Relaxed point defects in LiSbO3 (R3c)

Each is one defect in a periodic cell, named by the atoms that it adds and removes. Nearby atoms may have rearranged, and its site needn't be the most stable one. Unless it was free, the lattice is the bulk crystal's, which may come from another functional.

One O vacancy (Li16O47Sb16, charge +2), loosely relaxed in r2SCAN:
79
Lattice="-5.1121 -8.8544 0 -10.2242 0 0 -5.1121 -2.9515 -9.0389" pbc="T T T"
Sb -15.347 -11.791 -9.018
Sb -12.801 -7.408 -9.015
Sb -7.665 -7.372 -9.027
O -16.032 -10.265 -7.995
O -8.739 -8.779 -8.022
O -13.805 -8.738 -7.994
O -16.248 -7.555 -7.99
O -11.082 -7.645 -8.015
O -13.463 -5.845 -8.012
O -8.355 -5.834 -8.012
O -11.26 -4.302 -8.034
O -6.075 -4.281 -8.002
O -13.722 -3.113 -7.996
O -8.553 -3.137 -8.012
Li -10.243 -5.845 -7.452
Li -17.912 -10.341 -7.417
Li -15.339 -5.919 -7.364
Li -12.986 -10.334 -7.274
Sb -15.368 -8.842 -6.752
Sb -7.683 -4.423 -6.752
Sb -12.782 -4.442 -6.745
Sb -10.136 -8.668 -6.617
O -14.332 -10.191 -5.755
O -9.27 -10.19 -5.771
O -11.877 -9.074 -5.848
O -11.751 -5.813 -5.772
O -6.664 -5.761 -5.754
O -12.12 -2.869 -5.772
O -6.966 -2.834 -5.827
O -17.039 -9.024 -5.734
O -14.675 -7.306 -5.74
O -9.417 -7.2 -5.694
O -14.442 -4.606 -5.733
O -9.352 -4.565 -5.737
Li -12.792 -7.385 -5.159
Li -5.111 -2.953 -5.159
Li -10.233 -2.916 -5.198
Li -7.584 -7.343 -5.073
Sb -10.214 -5.856 -4.468
Sb -5.11 -5.891 -4.491
Sb -7.665 -1.497 -4.498
Sb -2.552 -1.482 -4.489
O -13.436 -8.775 -3.53
O -8.348 -8.798 -3.47
O -11.203 -7.266 -3.511
O -6.125 -7.255 -3.484
O -13.675 -6.094 -3.461
O -10.979 -4.368 -3.493
O -5.799 -4.363 -3.48
O -8.667 -2.882 -3.539
O -3.563 -2.831 -3.507
O -11.097 -1.666 -3.486
O -5.998 -1.65 -3.494
O -8.542 -6.05 -3.446
Li -15.325 -8.847 -3.084
Li -10.219 -8.854 -2.857
Li -12.834 -4.429 -2.883
Li -7.655 -4.406 -2.893
Sb -10.225 -3.016 -2.284
Sb -12.764 -7.38 -2.248
Sb -7.677 -7.374 -2.225
Sb -5.111 -2.945 -2.248
O -9.223 -4.353 -1.251
O -4.082 -4.29 -1.253
O -9.403 -1.509 -1.334
O -11.802 -8.74 -1.23
O -6.671 -8.746 -1.165
O -14.487 -7.579 -1.201
O -9.349 -7.562 -1.227
O -12.11 -5.849 -1.208
O -6.767 -3.192 -1.222
O -11.857 -3.107 -1.199
O -4.456 -1.406 -1.226
O -6.953 -5.935 -1.108
Li -5.058 -5.836 -0.742
Li -10.23 -5.916 -0.614
Li -7.548 -1.544 -0.637
Li -2.604 -1.488 -0.618
Sb -10.132 -0.222 -0.155

One Sb vacancy (Li16O48Sb15, charge -5), loosely relaxed in r2SCAN:
79
Lattice="-5.1121 -8.8544 0 -10.2242 0 0 -5.1121 -2.9515 -9.0389" pbc="T T T"
Sb -12.729 -7.348 -9.002
Sb -7.723 -7.35 -9.002
Sb -10.224 -3.011 -9.001
Li -12.633 -10.5 -8.328
Li -18.135 -10.382 -8.34
Li -15.272 -5.697 -8.322
O -16.04 -10.276 -8.007
O -13.757 -8.754 -8.006
O -16.215 -7.543 -8.009
O -8.608 -8.683 -7.9
O -11.121 -7.474 -7.905
O -13.443 -5.921 -7.896
O -8.42 -5.899 -7.903
O -11.141 -4.345 -7.91
O -8.63 -3.114 -7.897
O -10.892 -10.235 -7.815
O -6.142 -4.321 -7.812
O -13.647 -3.168 -7.821
Li -10.229 -5.903 -7.342
Li -5.115 -2.953 -6.928
Sb -15.338 -8.856 -6.763
Sb -10.252 -8.85 -6.735
Sb -7.663 -4.452 -6.735
Sb -12.766 -4.407 -6.737
O -14.377 -10.181 -5.685
O -9.269 -10.187 -5.662
O -16.966 -9.02 -5.683
O -14.67 -7.355 -5.689
O -9.54 -7.304 -5.704
O -11.783 -5.793 -5.704
O -14.414 -4.587 -5.659
O -9.354 -4.606 -5.702
O -6.993 -2.929 -5.665
O -11.862 -8.91 -5.575
O -6.805 -5.814 -5.573
O -12.014 -2.978 -5.58
Li -7.681 -7.452 -5.177
Li -12.84 -7.329 -5.19
Li -10.156 -2.924 -5.181
Sb -12.746 -10.328 -4.532
Sb -10.226 -5.903 -4.49
Sb -5.134 -5.874 -4.532
Sb -12.797 -1.508 -4.532
O -8.368 -8.759 -3.54
O -13.624 -6.088 -3.545
O -8.682 -2.871 -3.543
O -13.451 -8.862 -3.407
O -11.153 -7.264 -3.429
O -6.053 -7.221 -3.408
O -8.585 -6.03 -3.427
O -10.94 -4.422 -3.428
O -5.8 -4.425 -3.385
O -3.496 -2.812 -3.385
O -11.172 -1.634 -3.41
O -6.043 -1.624 -3.388
Li -10.21 -8.897 -2.842
Li -12.828 -4.425 -2.847
Li -7.645 -4.395 -2.846
Li -15.332 -8.854 -2.364
Sb -12.757 -7.351 -2.278
Sb -7.704 -7.372 -2.274
Sb -10.214 -2.987 -2.277
Sb -5.114 -2.951 -2.251
O -11.771 -8.699 -1.167
O -9.365 -7.549 -1.194
O -12.083 -5.815 -1.204
O -7.024 -5.84 -1.167
O -9.225 -4.335 -1.199
O -4.113 -4.302 -1.23
O -11.87 -3.157 -1.157
O -6.783 -3.137 -1.227
O -4.444 -1.405 -1.232
O -6.705 -8.436 -1.111
O -14.18 -7.683 -1.117
O -9.784 -1.584 -1.122
Li -5.493 -6.955 -0.562
Li -10.226 -5.902 -0.587
Li -1.436 -1.274 -0.562
Li -8.372 -0.637 -0.572

One Sb vacancy (Li16O48Sb15, charge -4, atomic moments summing to 0.8 μB), loosely relaxed in r2SCAN:
79
Lattice="-5.1121 -8.8544 0 -10.2242 0 0 -5.1121 -2.9515 -9.0389" pbc="T T T"
Sb -7.724 -7.357 -9.004
Sb -12.733 -7.343 -9.007
Sb -10.22 -3.013 -9.004
Li -12.671 -10.462 -8.353
Li -18.091 -10.383 -8.356
Li -15.279 -5.728 -8.353
O -16.031 -10.283 -8.001
O -13.76 -8.735 -8
O -16.224 -7.544 -8.004
O -8.621 -8.702 -7.914
O -11.122 -7.496 -7.907
O -13.443 -5.89 -7.915
O -8.405 -5.892 -7.902
O -11.148 -4.341 -7.912
O -8.609 -3.118 -7.912
O -10.917 -10.252 -7.798
O -6.13 -4.322 -7.801
O -13.666 -3.155 -7.799
Li -10.228 -5.908 -7.361
Sb -15.34 -8.854 -6.76
Li -5.107 -2.964 -6.814
Sb -10.23 -8.845 -6.723
Sb -12.757 -4.415 -6.723
Sb -7.688 -4.44 -6.721
O -14.369 -10.182 -5.691
O -9.274 -10.197 -5.661
O -16.973 -9.022 -5.686
O -14.669 -7.345 -5.696
O -9.527 -7.297 -5.706
O -11.783 -5.807 -5.706
O -14.411 -4.579 -5.661
O -9.37 -4.597 -5.7
O -6.986 -2.935 -5.663
O -11.855 -8.926 -5.592
O -6.792 -5.801 -5.593
O -12.021 -2.972 -5.588
Li -7.667 -7.444 -5.183
Li -12.841 -7.343 -5.188
Li -10.165 -2.912 -5.18
Sb -10.227 -5.904 -4.483
Sb -5.124 -5.872 -4.527
Sb -7.636 -1.479 -4.527
Sb -2.574 -1.502 -4.524
O -8.374 -8.76 -3.537
O -13.62 -6.087 -3.543
O -8.682 -2.871 -3.542
O -13.448 -8.853 -3.421
O -11.148 -7.272 -3.43
O -6.061 -7.222 -3.425
O -8.58 -6.023 -3.431
O -10.947 -4.423 -3.427
O -5.797 -4.428 -3.384
O -3.493 -2.812 -3.385
O -11.167 -1.634 -3.418
O -6.044 -1.626 -3.388
Li -7.641 -4.383 -2.85
Li -10.208 -8.904 -2.843
Li -12.835 -4.427 -2.847
Li -15.334 -8.852 -2.384
Sb -12.752 -7.352 -2.28
Sb -7.705 -7.37 -2.282
Sb -10.218 -2.985 -2.282
Sb -5.11 -2.953 -2.251
O -11.773 -8.695 -1.16
O -9.348 -7.55 -1.179
O -7.029 -5.851 -1.153
O -12.087 -5.827 -1.192
O -9.23 -4.323 -1.19
O -4.116 -4.307 -1.226
O -11.868 -3.159 -1.151
O -6.782 -3.14 -1.23
O -4.438 -1.409 -1.229
O -6.683 -8.431 -1.124
O -14.186 -7.7 -1.125
O -9.797 -1.578 -1.121
Li -5.474 -6.906 -0.567
Li -10.224 -5.901 -0.584
Li -1.508 -1.288 -0.566
Li -8.353 -0.658 -0.572

One interstitial O atom (Li16O49Sb16, charge -2), loosely relaxed in r2SCAN:
81
Lattice="-5.1121 -8.8544 0 -10.2242 0 0 -5.1121 -2.9515 -9.0389" pbc="T T T"
Sb -20.427 -11.796 -9.024
Sb -12.814 -7.391 -9.023
Sb -7.693 -7.345 -8.987
O -16.212 -7.602 -8.055
O -15.999 -10.283 -8.006
O -10.901 -10.253 -8.021
O -13.774 -8.757 -7.992
O -8.652 -8.76 -7.982
O -13.484 -5.851 -7.986
O -11.206 -4.33 -8.041
O -6.041 -4.274 -7.956
O -8.538 -3.18 -8.026
O -13.635 -3.123 -8.008
O -11.241 -7.563 -7.876
Li -10.134 -5.967 -7.921
O -8.201 -5.847 -7.826
Li -12.792 -10.369 -7.42
Li -17.868 -10.332 -7.423
Li -15.354 -5.935 -7.257
Sb -10.233 -8.848 -6.762
Sb -12.749 -4.431 -6.774
Sb -15.339 -8.848 -6.746
Sb -7.608 -4.411 -6.695
O -7.001 -2.736 -5.885
O -17.033 -9.047 -5.755
O -14.73 -7.294 -5.771
O -11.716 -5.767 -5.788
O -12.072 -2.876 -5.761
O -14.347 -10.2 -5.725
O -9.251 -10.228 -5.742
O -11.877 -8.993 -5.68
O -9.492 -7.345 -5.732
O -6.569 -5.773 -5.737
O -14.376 -4.578 -5.69
O -9.27 -4.555 -5.659
Li -12.836 -7.325 -5.438
Li -7.582 -7.341 -5.161
Li -5.157 -2.952 -5.194
Li -10.202 -2.938 -5.123
Sb -10.195 -5.923 -4.53
Sb -7.644 -1.484 -4.476
Sb -2.573 -1.484 -4.505
Sb -5.066 -5.767 -4.313
O -13.391 -6.398 -3.86
O -6.139 -4.088 -3.857
O -8.33 -8.794 -3.48
O -6.097 -7.26 -3.481
O -8.519 -6.087 -3.499
O -10.918 -4.387 -3.491
O -8.709 -2.837 -3.497
O -3.52 -2.843 -3.479
O -11.119 -1.654 -3.487
O -13.465 -8.931 -3.367
O -11.048 -7.281 -3.385
O -5.994 -1.636 -3.444
Li -12.829 -4.575 -3.065
Li -15.335 -8.852 -2.89
Li -10.172 -8.938 -2.863
Li -7.746 -4.403 -2.925
O -4.491 -5.047 -2.522
Sb -12.746 -7.399 -2.317
Sb -5.133 -3.135 -2.293
Sb -7.657 -7.374 -2.245
Sb -10.263 -2.963 -2.241
O -14.431 -7.583 -1.262
O -12.211 -5.774 -1.29
O -6.844 -3.162 -1.25
O -4.483 -1.373 -1.318
O -11.8 -8.684 -1.187
O -6.669 -8.741 -1.221
O -9.298 -7.524 -1.184
O -6.99 -5.83 -1.228
O -9.277 -4.335 -1.227
O -11.929 -3.101 -1.208
O -9.559 -1.447 -1.201
Li -5.029 -5.833 -0.859
Li -7.648 -1.466 -0.715
Li -10.305 -5.91 -0.629
O -4.336 -3.857 -0.579
Li -2.611 -1.459 -0.634
Sb -5.089 -0.016 -0.011

One interstitial O atom (Li16O49Sb16, charge -1, atomic moments summing to 0.9 μB), loosely relaxed in r2SCAN:
81
Lattice="-5.1121 -8.8544 0 -10.2242 0 0 -5.1121 -2.9515 -9.0389" pbc="T T T"
Sb -12.807 -7.394 -9.033
Sb -7.651 -7.361 -8.967
Sb -15.323 -2.957 -9.034
O -16.008 -10.279 -8.023
O -10.897 -10.265 -8.03
O -13.773 -8.765 -8.01
O -8.653 -8.762 -7.998
O -16.182 -7.586 -8.039
O -13.472 -5.844 -8.023
O -11.2 -4.332 -8.048
O -6.062 -4.29 -7.983
O -8.543 -3.169 -8.038
O -13.64 -3.135 -8.028
O -11.208 -7.588 -7.927
O -8.216 -5.854 -7.837
Li -10.165 -5.963 -7.694
Li -12.775 -10.364 -7.425
Li -17.877 -10.345 -7.424
Li -15.339 -5.914 -7.331
Sb -15.328 -8.863 -6.762
Sb -10.236 -8.861 -6.765
Sb -12.751 -4.436 -6.789
Sb -7.627 -4.404 -6.719
O -9.244 -10.23 -5.755
O -17.017 -9.04 -5.765
O -14.694 -7.308 -5.778
O -9.521 -7.333 -5.753
O -11.743 -5.783 -5.788
O -6.613 -5.796 -5.773
O -14.401 -4.597 -5.751
O -12.081 -2.881 -5.775
O -6.99 -2.783 -5.844
O -14.349 -10.215 -5.737
O -11.891 -9.013 -5.712
O -9.297 -4.564 -5.695
Li -12.818 -7.354 -5.255
Li -7.629 -7.36 -5.175
Li -5.136 -2.967 -5.201
Li -10.218 -2.945 -5.14
Sb -10.207 -5.912 -4.534
Sb -5.1 -5.846 -4.464
Sb -7.659 -1.478 -4.491
Sb -2.562 -1.481 -4.52
O -13.511 -6.254 -3.75
O -5.988 -4.197 -3.802
O -13.469 -8.846 -3.451
O -8.331 -8.782 -3.511
O -6.08 -7.244 -3.475
O -8.53 -6.09 -3.512
O -10.917 -4.38 -3.501
O -8.682 -2.842 -3.501
O -3.528 -2.831 -3.492
O -11.111 -1.659 -3.499
O -6.002 -1.652 -3.471
O -11.143 -7.269 -3.449
Li -12.807 -4.508 -2.976
Li -15.333 -8.859 -2.898
Li -10.198 -8.906 -2.886
Li -7.704 -4.42 -2.921
Sb -12.769 -7.384 -2.281
Sb -7.666 -7.379 -2.253
Sb -5.122 -3.052 -2.277
Sb -10.248 -2.966 -2.251
O -4.391 -4.918 -2.201
O -14.445 -7.58 -1.259
O -12.167 -5.793 -1.26
O -6.829 -3.165 -1.27
O -4.471 -1.351 -1.338
O -11.806 -8.707 -1.216
O -6.675 -8.744 -1.237
O -9.327 -7.533 -1.225
O -7.002 -5.838 -1.241
O -9.265 -4.334 -1.238
O -11.924 -3.127 -1.225
O -9.553 -1.434 -1.234
Li -5.096 -5.895 -0.709
Li -7.656 -1.484 -0.681
Li -10.261 -5.916 -0.634
Li -2.607 -1.476 -0.646
O -4.29 -3.785 -0.543
Sb -5.1 -0.008 -0.019

One interstitial Sb atom (Li16O48Sb17, charge +5), loosely relaxed in r2SCAN:
81
Lattice="-5.1121 -8.8544 0 -10.2242 0 0 -5.1121 -2.9515 -9.0389" pbc="T T T"
Sb -12.844 -7.401 -8.951
Sb -15.32 -11.741 -8.949
Sb -17.841 -7.425 -8.948
O -10.86 -10.346 -7.956
O -16.048 -10.247 -7.961
O -13.777 -8.779 -7.962
O -16.18 -7.549 -7.964
O -11.124 -7.539 -8.021
O -8.362 -5.871 -8.017
O -11.187 -4.308 -8.018
O -6.06 -4.233 -7.953
O -13.755 -3.137 -7.953
O -8.654 -8.778 -7.927
O -13.495 -5.83 -7.927
O -8.52 -3.112 -7.927
Li -17.888 -10.356 -7.478
Li -12.766 -10.315 -7.483
Li -15.36 -5.899 -7.475
Li -10.226 -5.906 -7.306
Li -5.125 -2.941 -6.945
Sb -10.274 -8.8 -6.79
Sb -7.689 -4.502 -6.789
Sb -12.708 -4.413 -6.79
Sb -15.335 -8.857 -6.744
O -14.375 -10.257 -5.735
O -11.899 -9.088 -5.709
O -17.026 -8.984 -5.732
O -14.602 -7.324 -5.734
O -9.571 -7.327 -5.735
O -11.784 -5.755 -5.734
O -6.625 -5.768 -5.712
O -9.312 -4.621 -5.729
O -12.144 -2.858 -5.71
O -9.34 -10.343 -5.64
O -14.504 -4.454 -5.64
O -6.819 -2.919 -5.64
Li -12.723 -7.355 -5.137
Li -7.717 -7.344 -5.137
Li -10.23 -3.011 -5.135
Sb -5.106 -2.96 -4.625
Sb -10.223 -5.904 -4.462
Sb -17.75 -10.254 -4.447
Sb -12.917 -10.251 -4.448
Sb -15.339 -6.067 -4.446
O -8.38 -8.812 -3.476
O -13.493 -8.737 -3.45
O -11.223 -7.277 -3.488
O -13.658 -6.056 -3.479
O -8.533 -6.091 -3.491
O -10.911 -4.354 -3.487
O -8.631 -2.857 -3.477
O -11.035 -1.66 -3.455
O -6.137 -7.328 -3.45
O -5.721 -4.354 -3.388
O -3.596 -2.787 -3.385
O -6.01 -1.733 -3.387
Li -15.334 -8.862 -2.928
Li -10.218 -8.816 -2.811
Li -12.751 -4.455 -2.804
Li -7.705 -4.447 -2.81
Sb -12.739 -7.356 -2.214
Sb -7.708 -7.359 -2.213
Sb -10.222 -3 -2.213
Sb -5.111 -2.95 -1.781
O -6.72 -8.764 -1.262
O -14.449 -7.507 -1.26
O -9.499 -1.436 -1.267
O -11.766 -8.739 -1.203
O -9.358 -7.543 -1.195
O -12.078 -5.827 -1.201
O -6.997 -5.82 -1.207
O -9.234 -4.336 -1.198
O -11.903 -3.146 -1.198
O -4.09 -4.404 -1.145
O -6.881 -3.108 -1.146
O -4.36 -1.34 -1.144
Li -10.224 -5.903 -0.632
Li -5.146 -5.938 -0.608
Li -2.503 -1.491 -0.604
Li -7.682 -1.426 -0.606
Sb -15.335 -8.856 -0.185

One interstitial Sb atom (Li16O48Sb17, charge +3), loosely relaxed in r2SCAN:
81
Lattice="-5.1121 -8.8544 0 -10.2242 0 0 -5.1121 -2.9515 -9.0389" pbc="T T T"
Sb -15.302 -11.732 -8.926
Sb -17.84 -7.445 -8.924
Sb -12.862 -7.393 -8.925
O -10.851 -10.353 -7.958
O -16.055 -10.218 -7.998
O -13.799 -8.803 -7.999
O -16.151 -7.557 -8.001
O -11.118 -7.566 -8.008
O -8.346 -5.853 -8.007
O -11.208 -4.299 -8.004
O -6.061 -4.228 -7.96
O -13.758 -3.141 -7.961
O -8.612 -8.797 -7.841
O -13.531 -5.856 -7.841
O -8.524 -3.065 -7.843
Li -17.872 -10.398 -7.49
Li -12.734 -10.283 -7.482
Li -15.403 -5.892 -7.485
Li -10.227 -5.907 -7.298
Sb -15.336 -8.856 -6.763
Sb -10.268 -8.833 -6.757
Sb -7.665 -4.482 -6.76
Sb -12.736 -4.401 -6.756
Li -5.112 -2.953 -6.832
O -11.998 -9.044 -5.851
O -6.615 -5.876 -5.858
O -12.057 -2.795 -5.853
O -14.414 -10.261 -5.748
O -17.01 -8.95 -5.744
O -14.579 -7.354 -5.75
O -9.583 -7.33 -5.72
O -11.779 -5.743 -5.719
O -9.302 -4.631 -5.714
O -9.374 -10.354 -5.624
O -14.503 -4.418 -5.624
O -6.792 -2.94 -5.624
Li -12.719 -7.341 -5.14
Li -7.73 -7.349 -5.141
Li -10.22 -3.024 -5.14
Sb -17.724 -10.265 -4.508
Sb -12.923 -10.22 -4.508
Sb -15.362 -6.085 -4.51
Sb -10.223 -5.905 -4.458
Sb -5.108 -2.956 -4.405
O -5.896 -4.55 -3.588
O -3.34 -2.83 -3.58
O -6.101 -1.483 -3.584
O -8.36 -8.829 -3.481
O -13.53 -8.716 -3.479
O -6.138 -7.364 -3.48
O -11.233 -7.278 -3.499
O -13.687 -6.06 -3.483
O -8.53 -6.096 -3.5
O -10.907 -4.347 -3.498
O -8.623 -2.83 -3.48
O -11.001 -1.64 -3.481
Li -15.337 -8.858 -2.906
Li -10.213 -8.818 -2.791
Li -12.752 -4.458 -2.795
Li -7.708 -4.444 -2.797
Sb -12.758 -7.359 -2.228
Sb -7.696 -7.372 -2.227
Sb -10.215 -2.984 -2.226
Sb -5.112 -2.952 -1.622
O -6.71 -8.762 -1.248
O -11.763 -8.722 -1.199
O -14.452 -7.514 -1.243
O -9.351 -7.53 -1.207
O -12.069 -5.844 -1.207
O -7.011 -5.825 -1.203
O -9.249 -4.337 -1.207
O -11.891 -3.158 -1.196
O -9.504 -1.433 -1.246
O -4.077 -4.473 -1.02
O -6.944 -3.082 -1.013
O -4.31 -1.296 -1.025
Li -5.177 -5.957 -0.587
Li -10.224 -5.904 -0.649
Li -2.475 -1.507 -0.593
Li -7.682 -1.39 -0.591
Sb -15.335 -8.856 -0.149

One interstitial Sb atom (Li16O48Sb17, charge +4, atomic moments summing to 0.9 μB), loosely relaxed in r2SCAN:
81
Lattice="-5.1121 -8.8544 0 -10.2242 0 0 -5.1121 -2.9515 -9.0389" pbc="T T T"
Sb -15.309 -11.726 -8.938
Sb -17.833 -7.441 -8.937
Sb -12.863 -7.401 -8.939
O -10.855 -10.348 -7.966
O -16.053 -10.234 -7.967
O -13.788 -8.792 -7.97
O -16.166 -7.552 -7.971
O -11.121 -7.548 -8.024
O -8.359 -5.865 -8.021
O -11.189 -4.307 -8.021
O -6.063 -4.233 -7.967
O -13.752 -3.141 -7.971
O -8.632 -8.787 -7.886
O -13.513 -5.846 -7.884
O -8.522 -3.085 -7.885
Li -17.882 -10.379 -7.471
Li -12.747 -10.299 -7.465
Li -15.381 -5.895 -7.467
Li -10.226 -5.908 -7.287
Li -5.109 -2.956 -6.916
Sb -10.272 -8.811 -6.781
Sb -7.682 -4.496 -6.783
Sb -12.714 -4.41 -6.783
Sb -15.336 -8.857 -6.742
O -11.941 -9.069 -5.773
O -6.623 -5.813 -5.777
O -12.109 -2.834 -5.773
O -14.39 -10.257 -5.73
O -17.02 -8.973 -5.729
O -14.596 -7.333 -5.734
O -9.575 -7.325 -5.733
O -11.778 -5.754 -5.731
O -9.312 -4.627 -5.728
O -9.359 -10.344 -5.648
O -14.5 -4.433 -5.65
O -6.812 -2.936 -5.647
Li -12.722 -7.349 -5.137
Li -7.722 -7.347 -5.139
Li -10.226 -3.017 -5.137
Sb -5.112 -2.954 -4.564
Sb -17.746 -10.263 -4.466
Sb -12.911 -10.242 -4.466
Sb -15.35 -6.065 -4.466
Sb -10.222 -5.905 -4.457
O -8.373 -8.809 -3.482
O -13.505 -8.73 -3.459
O -11.22 -7.285 -3.494
O -6.137 -7.337 -3.46
O -13.661 -6.061 -3.485
O -8.529 -6.082 -3.497
O -10.92 -4.353 -3.495
O -5.762 -4.433 -3.471
O -8.635 -2.851 -3.481
O -3.508 -2.779 -3.467
O -11.025 -1.654 -3.461
O -6.064 -1.651 -3.47
Li -15.336 -8.859 -2.925
Li -10.215 -8.832 -2.8
Li -12.765 -4.451 -2.8
Li -7.694 -4.436 -2.801
Sb -12.74 -7.355 -2.221
Sb -7.708 -7.359 -2.222
Sb -10.22 -3 -2.221
Sb -5.112 -2.95 -1.651
O -6.716 -8.76 -1.263
O -14.446 -7.51 -1.258
O -9.504 -1.439 -1.262
O -11.76 -8.731 -1.203
O -9.354 -7.523 -1.195
O -12.062 -5.843 -1.197
O -7.005 -5.82 -1.206
O -9.254 -4.344 -1.197
O -11.9 -3.155 -1.199
O -4.066 -4.459 -1.094
O -6.941 -3.1 -1.09
O -4.324 -1.292 -1.096
Li -5.164 -5.955 -0.603
Li -10.224 -5.904 -0.626
Li -2.48 -1.496 -0.604
Li -7.689 -1.402 -0.603
Sb -15.336 -8.855 -0.179

One interstitial Sb atom (Li16O48Sb17, charge +2, atomic moments summing to 0.9 μB), loosely relaxed in r2SCAN:
81
Lattice="-5.1121 -8.8544 0 -10.2242 0 0 -5.1121 -2.9515 -9.0389" pbc="T T T"
Sb -15.311 -11.727 -8.931
Sb -17.833 -7.44 -8.93
Sb -12.858 -7.4 -8.931
O -10.848 -10.351 -7.952
O -16.068 -10.212 -8.007
O -13.797 -8.814 -8.01
O -16.139 -7.551 -8.009
O -11.109 -7.56 -8.017
O -8.349 -5.848 -8.014
O -11.211 -4.307 -8.012
O -6.062 -4.224 -7.954
O -13.757 -3.146 -7.953
O -8.599 -8.788 -7.862
O -13.53 -5.871 -7.859
O -8.539 -3.057 -7.866
Li -17.88 -10.398 -7.478
Li -12.732 -10.288 -7.469
Li -15.4 -5.886 -7.473
Li -10.225 -5.905 -7.292
Sb -15.334 -8.858 -6.768
Sb -10.253 -8.822 -6.751
Sb -7.682 -4.473 -6.75
Sb -12.736 -4.419 -6.752
Li -5.112 -2.953 -6.792
O -11.999 -9.037 -5.856
O -6.618 -5.882 -5.861
O -12.05 -2.798 -5.858
O -14.424 -10.264 -5.754
O -14.571 -7.366 -5.753
O -17.006 -8.94 -5.75
O -9.572 -7.312 -5.72
O -11.775 -5.764 -5.722
O -9.326 -4.628 -5.713
O -9.335 -10.305 -5.633
O -14.475 -4.477 -5.632
O -6.852 -2.935 -5.628
Li -12.719 -7.348 -5.136
Li -7.726 -7.345 -5.138
Li -10.226 -3.019 -5.136
Sb -17.72 -10.259 -4.516
Sb -12.929 -10.219 -4.514
Sb -15.358 -6.094 -4.516
Sb -10.224 -5.904 -4.455
Sb -5.108 -2.954 -4.366
O -5.92 -4.591 -3.582
O -3.287 -2.835 -3.576
O -6.122 -1.438 -3.576
O -8.358 -8.823 -3.48
O -13.541 -8.713 -3.479
O -6.133 -7.376 -3.479
O -11.232 -7.282 -3.497
O -13.68 -6.065 -3.48
O -8.527 -6.092 -3.495
O -10.912 -4.35 -3.49
O -8.634 -2.833 -3.478
O -10.996 -1.631 -3.485
Li -15.336 -8.861 -2.895
Li -10.211 -8.815 -2.792
Li -12.751 -4.462 -2.791
Li -7.711 -4.442 -2.797
Sb -12.762 -7.36 -2.23
Sb -7.693 -7.376 -2.231
Sb -10.214 -2.978 -2.231
Sb -5.112 -2.954 -1.626
O -6.713 -8.763 -1.241
O -11.777 -8.722 -1.193
O -14.454 -7.515 -1.237
O -9.359 -7.525 -1.22
O -12.06 -5.842 -1.217
O -7.005 -5.834 -1.198
O -9.249 -4.341 -1.213
O -11.882 -3.147 -1.189
O -9.505 -1.428 -1.245
O -4.071 -4.475 -1.033
O -6.949 -3.085 -1.029
O -4.315 -1.291 -1.034
Li -10.222 -5.902 -0.651
Li -5.168 -5.956 -0.583
Li -2.481 -1.501 -0.582
Li -7.686 -1.397 -0.586
Sb -15.337 -8.856 -0.134

O in place of one Li atom (Li15O49Sb16, charge +1), loosely relaxed in r2SCAN:
80
Lattice="-5.1121 -8.8544 0 -10.2242 0 0 -5.1121 -2.9515 -9.0389" pbc="T T T"
Sb -7.682 -7.382 -9.019
Sb -10.204 -2.959 -9.03
Sb -5.107 -2.952 -9.015
O -11.127 -7.48 -8.054
O -15.987 -10.276 -7.999
O -10.952 -10.244 -8.043
O -8.676 -8.769 -7.975
O -13.777 -8.717 -7.988
O -16.251 -7.579 -7.971
O -8.354 -5.86 -7.992
O -13.471 -5.831 -8.017
O -11.2 -4.298 -8.001
O -6.088 -4.317 -7.995
O -13.653 -3.107 -7.996
O -8.53 -3.14 -7.999
Li -17.829 -10.332 -7.481
Li -12.822 -10.327 -7.407
Li -15.329 -5.919 -7.398
Li -10.222 -5.86 -7.437
Sb -10.324 -8.777 -6.871
Sb -7.653 -4.45 -6.782
Sb -12.754 -4.432 -6.788
Sb -15.346 -8.862 -6.74
O -11.763 -5.79 -5.766
O -14.407 -4.657 -5.762
O -6.996 -2.809 -5.765
O -9.454 -10.401 -5.698
O -14.327 -10.207 -5.722
O -17.089 -9.109 -5.748
O -11.896 -9.007 -5.737
O -9.549 -7.377 -5.742
O -14.689 -7.304 -5.727
O -6.672 -5.767 -5.724
O -9.314 -4.615 -5.746
O -12.131 -2.88 -5.733
O -5.02 -2.706 -5.735
Li -7.67 -7.406 -5.149
Li -12.802 -7.348 -5.13
Li -10.188 -2.968 -5.137
Sb -10.225 -5.913 -4.499
Sb -5.127 -5.881 -4.466
Sb -12.765 -10.292 -4.445
Sb -12.708 -1.539 -4.389
O -13.475 -8.765 -3.474
O -8.36 -8.833 -3.498
O -11.223 -7.259 -3.48
O -6.114 -7.282 -3.491
O -13.661 -6.08 -3.484
O -8.546 -6.117 -3.506
O -10.891 -4.357 -3.496
O -8.64 -2.841 -3.484
O -11.031 -1.65 -3.463
O -5.817 -4.402 -3.419
O -3.481 -2.857 -3.396
O -6.015 -1.594 -3.408
Li -10.223 -8.835 -2.871
Li -12.759 -4.454 -2.859
Li -7.676 -4.446 -2.899
Li -15.322 -8.835 -2.841
Sb -5.118 -2.951 -2.264
Sb -12.778 -7.37 -2.228
Sb -7.666 -7.391 -2.239
Sb -10.205 -2.963 -2.219
O -6.668 -8.757 -1.236
O -11.789 -8.717 -1.203
O -14.461 -7.553 -1.226
O -9.337 -7.566 -1.235
O -12.103 -5.833 -1.213
O -7.006 -5.843 -1.23
O -9.245 -4.341 -1.235
O -4.128 -4.311 -1.213
O -11.876 -3.136 -1.206
O -6.795 -3.123 -1.234
O -9.525 -1.41 -1.217
O -4.427 -1.423 -1.216
Li -5.132 -5.902 -0.749
Li -7.649 -1.47 -0.674
Li -2.549 -1.492 -0.665
Li -10.229 -5.923 -0.607
Sb -7.696 -4.416 -0.008
